Relaxed structures from a DFT study of these cases:
- an O vacancy near the interface of amorphous SiO2 on amorphous InGaZnO4
- an O vacancy with added Cl near the interface of amorphous SiO2 on amorphous InGaZnO4

They can include metastable forms and reference structures, such as a clean host or a free molecule. Learned potentials proposed many of the starting structures, and made any amorphous part.

A periodic cell (ClGa20In20O149Si35Zn20, charge +3), relaxed in HSE06:
245
Lattice="11 0 0 0 11 0 0 0 26.3236" pbc="T T T"
O 6.885 4.566 0.061
Si 9.313 10.106 0.068
O 7.615 10.003 0.182
O 4.6 10.344 0.333
O 9.778 0.559 0.441
O 6.703 1.923 0.415
Zn 8.856 2.155 0.5
O 4.639 3.8 0.597
Zn 0.473 5.826 0.566
O 1.589 7.486 0.561
Ga 6.256 0.181 0.722
O 2.065 2.53 0.732
O 1.93 10.417 0.817
In 5.442 5.838 0.958
O 9.585 6.027 1.088
O 6.784 7.435 1.127
O 10.015 9.063 1.129
Zn 3.013 3.928 1.896
Ga 0.89 8.842 1.852
In 8.729 7.621 1.977
O 9.183 3.156 2.14
In 1.78 1.05 2.163
O 1.075 4.8 2.242
Zn 4.487 9.562 2.503
O 6.059 10.955 2.518
O 4.332 5.511 2.699
Ga 10.719 3.689 2.92
O 2.565 8.576 2.857
O 10.859 7.606 3.136
O 0.642 10.41 3.165
O 3.41 0.047 3.284
Zn 7.889 2.464 3.307
O 6.083 2.992 3.291
O 3.211 2.643 3.359
O 0.595 2.181 3.581
Zn 3.609 7.119 3.659
O 8.157 8.646 3.742
Ga 5.54 4.642 3.844
Zn 0.763 6.031 3.849
In 4.957 1.351 3.89
Zn 7.323 10.39 3.92
O 7.017 5.746 3.986
O 5.07 8.395 4.066
Ga 2.168 9.959 4.163
O 8.524 0.916 4.285
O 10.271 4.63 4.527
In 10.596 0.671 4.729
Zn 6.744 7.549 4.733
O 2.369 6.289 4.927
In 9.933 8.271 4.885
Ga 2.372 2.334 4.969
O 6.01 0.09 5.288
O 1.768 0.643 5.438
In 8.366 5.06 5.417
O 4.757 4.796 5.51
O 2.67 9.113 5.707
O 4.182 2.118 5.806
Zn 4.905 9.432 5.802
O 10.758 9.876 5.822
O 7.218 3.319 5.86
O 8.608 7.069 6.027
O 1.76 3.67 6.11
Ga 3.051 5.026 6.207
O 0.181 7.076 6.201
Zn 10.792 3.721 6.324
In 7.804 1.338 6.382
O 10.01 1.935 6.359
Ga 1.907 7.608 6.46
Ga 5.521 3.578 6.75
O 6.124 8.035 6.71
O 8.211 10.402 7.016
Ga 4.419 1.033 7.288
In 1.911 10.55 7.257
O 9.305 4.845 7.391
O 3.107 6.479 7.395
O 4.249 10.242 7.531
Ga 9.948 6.704 7.562
Zn 9.996 9.92 7.634
Ga 7.441 8.882 7.685
O 5.964 1.86 7.771
O 3.814 3.953 7.838
Zn 5.221 6.688 7.818
O 6.294 4.931 7.935
O 1.588 8.66 8.191
O 2.804 1.266 8.256
Zn 10.271 1.724 8.343
O 9.109 8.205 8.448
O 0.272 0.069 8.499
Ga 2.346 3.02 8.491
O 8.349 2.208 8.553
Ga 7.871 4.067 8.581
O 0.524 3.293 8.675
O 0.299 6.202 8.848
O 4.405 7.751 9.325
In 2.285 7 9.365
O 6.862 9.448 9.356
Ga 6.674 1.511 9.589
Zn 4.83 4.178 9.621
In 4.76 9.746 9.599
Ga 10.798 4.665 9.702
Zn 0.943 9.603 9.971
O 6.548 3.36 10.085
O 8.939 4.679 10.059
O 5.084 0.702 10.169
O 3.1 3.072 10.268
O 3.677 5.658 10.479
O 6.66 6.583 10.513
In 8.486 8.939 10.566
O 2.82 10.077 10.668
In 3.096 1.1 10.84
O 10.219 10.137 10.763
Ga 4.969 6.957 10.962
O 7.72 0.955 11.096
O 1.482 7.942 11.132
O 0.687 4.949 11.296
Ga 8.048 5.812 11.3
O 10.094 2.488 11.427
In 8.108 2.909 11.573
Zn 2.611 4.419 11.551
O 9.226 7.169 11.632
Ga 10.567 0.722 11.659
O 1.313 1.262 11.966
O 4.748 8.49 12.014
In 0.274 6.808 12.386
O 7.533 9.215 12.458
O 5.683 2.523 12.679
Zn 0.114 3.688 12.716
O 7.776 4.614 12.665
In 2.753 8.924 12.686
Zn 7.954 0.126 12.877
O 3.66 0.79 13.008
Cl 4.895 5.65 13.191
O 9.915 10.979 13.318
Si 5.133 1.138 13.417
O 2.335 4.263 13.452
O 2.202 6.933 13.525
Zn 8.589 7.917 13.497
Ga 5.845 9.004 13.472
O 10.428 5.366 13.681
O 10.454 8.319 13.675
O 6.128 10.951 13.654
O 1.341 10.118 13.857
In 1.775 1.252 14.013
O 8.272 2.123 14.008
Si 2.935 5.612 14.095
Si 10.76 9.82 14.144
O 0.006 2.46 14.214
O 5.347 2.613 14.189
In 7.119 3.852 14.503
O 6.88 7.78 14.512
O 4.176 9.174 14.486
Si 9.596 2.374 14.971
Si 9.957 5.364 15.217
O 9.185 3.918 15.475
O 8.828 6.514 15.468
O 6.479 5.309 15.64
O 3.33 5.651 15.632
Si 7.205 6.723 15.736
O 10.239 9.943 15.665
O 2.496 1.77 15.777
Si 4.151 9.591 16.082
O 9.696 1.427 16.242
O 0.217 5.476 16.174
O 5.378 10.629 16.267
O 2.808 10.329 16.582
O 7.871 10.672 16.698
Si 9.462 10.89 16.723
O 4.436 3.671 16.993
O 4.42 8.334 17.026
Si 2.586 0.872 17.103
Si 3.648 5.072 17.122
O 6.84 7.345 17.163
Si 6.469 0.169 17.328
O 6.301 1.795 17.351
Si 0.654 5.391 17.73
O 2.191 4.89 17.808
Si 5.404 7.433 17.933
O 1.266 0.965 18.007
O 3.82 1.359 18.041
Si 4.958 2.503 17.978
O 4.605 6.032 18.006
O 10.049 10.628 18.184
O 0.514 6.892 18.308
O 10.653 4.388 18.493
O 6.282 10.602 18.82
Si 0.043 0.627 18.992
O 10.156 1.937 19.297
O 5.311 3.108 19.424
O 5.777 8.083 19.364
O 2.52 7.988 19.646
Si 10.397 3.444 19.788
Si 1.051 7.315 19.766
Si 5.763 9.603 19.976
O 0.561 10.958 20.346
O 4.214 9.862 20.356
O 3.143 4.128 20.5
O 0.075 8.375 20.492
O 9.121 3.967 20.643
O 1.177 5.968 20.636
O 0.707 3.424 20.724
Si 4.71 3.862 20.713
O 5.382 5.321 20.931
Si 3.255 8.695 20.913
Si 1.746 4.56 21.158
Si 0.601 9.678 21.317
O 6.587 9.797 21.337
O 4.027 7.548 21.753
O 2.112 9.382 21.819
O 4.937 2.974 22.033
Si 5.04 6.357 22.125
Si 8.804 3.939 22.227
O 7.518 3.024 22.54
O 6.444 7.012 22.532
O 10.722 9.946 22.619
O 1.9 4.716 22.751
O 8.54 5.431 22.829
O 8.887 8.074 22.815
Si 6.661 10.384 22.861
O 6.005 0.851 22.978
Si 6.087 2.447 23.029
O 10.142 3.445 22.986
O 8.243 10.616 23.135
Si 7.897 6.865 23.174
O 4.385 5.499 23.36
Si 9.387 9.519 23.373
Si 2.934 5.027 23.934
O 6.002 9.426 23.969
O 5.77 2.958 24.539
Si 10.545 3.482 24.548
O 0.688 2.371 24.814
O 2.958 3.657 24.817
O 2.427 6.307 24.807
O 7.693 6.873 24.802
O 9.681 9.459 24.958
O 2.845 9.076 25.134
O 2.923 0.9 25.192
O 10.88 4.957 25.18
O 9.102 3.228 25.291
Si 2.185 2.357 25.433
In 6.333 8.37 25.628
In 8.724 5.287 25.737
Si 2.798 7.564 25.758
Si 3.068 10.463 25.966
Si 5.938 3.252 26.11
O 4.362 7.317 26.247
